Relaxed structures: P63/mmc MoS2(0001) on P63mc ZnO(0001)B

4 cells of MoS2(0001) on 4 of ZnO(0001)B, with [2-1-10] along [11-20]; the film is strained by +1.8% and +1.8% in the plane and −0.4% along its normal. The learned potential PET-MAD placed the film on the substrate, for up to three pairs of terminations. DFT then relaxed up to 6 Å on each side of the interface, with the rest of the substrate held and the rest of the film rigid, and the same atoms of each slab alone.

The interface (16 Mo, 36 O, 32 S and 36 Zn atoms), relaxed in r2SCAN+rVV10:
120
Lattice="6.4641 0 0 3.232 5.5981 0 0 0 60.48" pbc="T T F"
Zn 3.262 1.895 7.368
Zn 6.437 1.898 7.373
Zn 4.85 4.635 7.373
O 1.617 0.942 7.628
O 4.85 0.963 7.641
O 3.241 3.739 7.64
O 6.46 3.741 7.644
Zn 4.848 0.887 9.575
Zn 3.189 3.76 9.579
Zn 6.507 3.761 9.581
Zn 1.617 0.937 9.712
O 3.239 1.874 10.254
O 6.459 1.873 10.255
O 4.848 4.663 10.255
O 8.081 4.67 10.293
Zn 3.232 1.866 12.23
Zn 6.464 1.866 12.23
Zn 4.848 4.665 12.23
Zn 8.08 4.665 12.23
O 1.616 0.933 12.855
O 4.848 0.933 12.855
O 3.232 3.732 12.855
O 6.464 3.732 12.855
Zn 1.616 0.933 14.83
Zn 4.848 0.933 14.83
Zn 3.232 3.732 14.83
Zn 6.464 3.732 14.83
O 3.232 1.866 15.456
O 6.464 1.866 15.456
O 4.848 4.665 15.456
O 8.08 4.665 15.456
Zn 3.232 1.866 17.431
Zn 6.464 1.866 17.431
Zn 4.848 4.665 17.431
Zn 8.08 4.665 17.431
O 1.616 0.933 18.057
O 4.848 0.933 18.057
O 3.232 3.732 18.057
O 6.464 3.732 18.057
Zn 1.616 0.933 20.032
Zn 4.848 0.933 20.032
Zn 3.232 3.732 20.032
Zn 6.464 3.732 20.032
O 3.232 1.866 20.658
O 6.464 1.866 20.658
O 4.848 4.665 20.658
O 8.08 4.665 20.658
Zn 3.232 1.866 22.633
Zn 6.464 1.866 22.633
Zn 4.848 4.665 22.633
Zn 8.08 4.665 22.633
O 1.616 0.933 23.259
O 4.848 0.933 23.259
O 3.232 3.732 23.259
O 6.464 3.732 23.259
Zn 1.652 0.953 25.246
Zn 4.812 0.953 25.246
Zn 3.232 3.69 25.246
Zn 6.464 3.731 25.195
O 6.464 1.865 25.791
O 4.848 4.665 25.791
O 8.08 4.665 25.792
O 3.232 1.865 26.025
Zn 6.464 1.991 27.736
Zn 4.957 4.601 27.736
Zn 7.971 4.601 27.736
Zn 3.232 1.865 28.101
O 1.519 0.876 28.482
O 4.945 0.876 28.483
O 6.464 3.731 28.46
O 3.232 3.843 28.483
Zn 3.232 5.597 29.411
S 3.238 0.002 31.595
S 1.62 2.805 31.596
S 4.856 2.805 31.595
S 0.006 0.004 31.678
Mo 3.239 1.87 33.142
Mo 6.47 1.895 33.151
Mo 4.876 4.657 33.151
Mo 8.064 4.657 33.151
S 0.006 0.004 34.674
S 3.238 0.007 34.69
S 1.624 2.802 34.689
S 4.853 2.803 34.69
S 3.242 1.865 37.782
S 6.474 1.865 37.782
S 4.858 4.665 37.782
S 8.09 4.665 37.782
Mo 0.01 0 39.323
Mo 3.242 0 39.323
Mo 1.626 2.799 39.323
Mo 4.858 2.799 39.323
S 3.242 1.865 40.865
S 6.474 1.865 40.865
S 4.858 4.664 40.865
S 8.09 4.664 40.865
S 0.015 0.001 43.961
S 3.247 0.001 43.961
S 1.631 2.8 43.961
S 4.863 2.8 43.961
Mo 3.248 1.868 45.502
Mo 6.48 1.868 45.502
Mo 4.864 4.667 45.502
Mo 8.096 4.667 45.502
S 0.015 0.001 47.044
S 3.247 0.001 47.044
S 1.631 2.8 47.044
S 4.863 2.8 47.044
S 3.246 1.868 50.085
S 6.478 1.868 50.085
S 4.862 4.668 50.085
S 8.094 4.668 50.085
Mo 0.013 0.001 51.627
Mo 3.246 0.001 51.627
Mo 1.629 2.8 51.627
Mo 4.862 2.8 51.627
S 3.246 1.868 53.168
S 6.478 1.868 53.168
S 4.862 4.667 53.168
S 8.094 4.667 53.168

The strained slab of P63/mmc MoS2(0001) alone (16 Mo and 32 S atoms), relaxed in r2SCAN+rVV10:
48
Lattice="6.4641 0 0 3.232 5.5981 0 0 0 34.56" pbc="T T F"
S 1.629 2.798 6.511
S 4.861 2.797 6.511
S 3.245 5.597 6.511
S 6.478 5.597 6.511
Mo 3.245 1.865 8.047
Mo 6.477 1.865 8.047
Mo 4.861 4.664 8.047
Mo 8.093 4.664 8.047
S 1.629 2.798 9.584
S 4.861 2.798 9.584
S 3.245 5.597 9.584
S 6.477 5.597 9.584
S 3.245 1.862 12.648
S 6.477 1.862 12.648
S 4.861 4.662 12.648
S 8.093 4.662 12.648
Mo 1.629 2.796 14.189
Mo 4.861 2.796 14.189
Mo 3.245 5.595 14.189
Mo 6.477 5.595 14.189
S 3.245 1.862 15.731
S 6.477 1.862 15.731
S 4.861 4.661 15.731
S 8.093 4.661 15.731
S 1.634 2.797 18.827
S 4.866 2.797 18.827
S 3.25 5.596 18.827
S 6.482 5.596 18.827
Mo 3.251 1.865 20.368
Mo 6.483 1.865 20.368
Mo 4.867 4.664 20.368
Mo 8.099 4.664 20.368
S 1.634 2.797 21.91
S 4.866 2.797 21.91
S 3.25 5.596 21.91
S 6.482 5.596 21.91
S 3.249 1.865 24.951
S 6.481 1.865 24.951
S 4.865 4.665 24.951
S 8.097 4.665 24.951
Mo 1.633 2.797 26.493
Mo 4.865 2.797 26.493
Mo 3.249 5.596 26.493
Mo 6.481 5.596 26.493
S 3.249 1.865 28.034
S 6.481 1.865 28.034
S 4.865 4.664 28.034
S 8.097 4.664 28.034

The interface (16 Mo, 36 O, 32 S and 36 Zn atoms), relaxed in r2SCAN+rVV10:
120
Lattice="6.4641 0 0 3.232 5.5981 0 0 0 60.48" pbc="T T F"
O 6.467 0.006 6.993
Zn 1.461 0.849 8.02
Zn 5.008 0.848 8.018
Zn 3.236 3.92 8.017
O 3.234 1.876 8.452
Zn 6.466 3.741 8.656
O 6.464 1.903 8.912
O 4.874 4.66 8.917
O 8.056 4.659 8.915
Zn 3.234 1.869 10.531
Zn 6.466 1.839 10.862
Zn 4.822 4.685 10.866
Zn 8.108 4.684 10.864
O 1.668 0.968 11.397
O 4.8 0.967 11.396
O 3.234 3.676 11.397
O 6.465 3.735 11.433
Zn 1.616 0.933 13.377
Zn 4.848 0.933 13.377
Zn 3.232 3.732 13.377
Zn 6.464 3.732 13.377
O 3.232 1.866 14.002
O 6.464 1.866 14.002
O 4.848 4.665 14.002
O 8.08 4.665 14.002
Zn 3.232 1.866 15.978
Zn 6.464 1.866 15.978
Zn 4.848 4.665 15.978
Zn 8.08 4.665 15.978
O 1.616 0.933 16.603
O 4.848 0.933 16.603
O 3.232 3.732 16.603
O 6.464 3.732 16.603
Zn 1.616 0.933 18.579
Zn 4.848 0.933 18.579
Zn 3.232 3.732 18.579
Zn 6.464 3.732 18.579
O 3.232 1.866 19.204
O 6.464 1.866 19.204
O 4.848 4.665 19.204
O 8.08 4.665 19.204
Zn 3.232 1.866 21.18
Zn 6.464 1.866 21.18
Zn 4.848 4.665 21.18
Zn 8.08 4.665 21.18
O 1.616 0.933 21.805
O 4.848 0.933 21.805
O 3.232 3.732 21.805
O 6.464 3.732 21.805
Zn 1.616 0.933 23.78
Zn 4.848 0.933 23.78
Zn 3.232 3.732 23.78
Zn 6.464 3.732 23.78
O 3.232 1.866 24.406
O 6.464 1.866 24.406
O 4.848 4.665 24.406
O 8.08 4.665 24.406
Zn 3.223 1.856 26.372
Zn 6.473 1.856 26.373
Zn 4.848 4.671 26.373
Zn 8.08 4.66 26.366
O 1.616 0.928 26.942
O 4.848 0.912 27.023
O 3.218 3.736 27.024
O 6.478 3.735 27.024
Zn 1.617 0.926 28.958
Zn 4.849 1.166 28.969
Zn 3.441 3.605 28.97
Zn 6.256 3.604 28.969
O 3.197 1.838 29.501
O 6.5 1.838 29.501
O 4.849 4.699 29.501
S 1.624 0.927 32.046
S 4.856 0.908 32.031
S 3.224 3.736 32.031
S 6.489 3.736 32.031
Mo 4.856 2.793 33.542
Mo 1.625 2.79 33.573
Mo 3.243 5.594 33.573
Mo 6.47 5.594 33.573
S 1.624 0.927 35.114
S 4.856 0.937 35.097
S 3.249 3.721 35.097
S 6.464 3.721 35.097
S 3.241 1.869 38.209
S 6.473 1.869 38.209
S 4.857 4.668 38.209
S 8.089 4.668 38.209
Mo 0.009 0.003 39.75
Mo 3.241 0.003 39.75
Mo 1.625 2.802 39.75
Mo 4.857 2.802 39.75
S 3.24 1.868 41.292
S 6.472 1.868 41.292
S 4.856 4.668 41.292
S 8.089 4.668 41.292
S 0.014 0.005 44.388
S 3.246 0.005 44.388
S 1.63 2.804 44.388
S 4.862 2.804 44.388
Mo 3.246 1.871 45.929
Mo 6.478 1.871 45.929
Mo 4.862 4.67 45.929
Mo 8.094 4.67 45.929
S 0.014 0.004 47.471
S 3.246 0.004 47.471
S 1.63 2.803 47.471
S 4.862 2.803 47.471
S 3.244 1.872 50.512
S 6.476 1.872 50.512
S 4.86 4.671 50.512
S 8.092 4.671 50.512
Mo 0.012 0.004 52.054
Mo 3.244 0.004 52.054
Mo 1.628 2.803 52.054
Mo 4.86 2.803 52.054
S 3.245 1.871 53.595
S 6.477 1.871 53.595
S 4.861 4.67 53.595
S 8.093 4.67 53.595
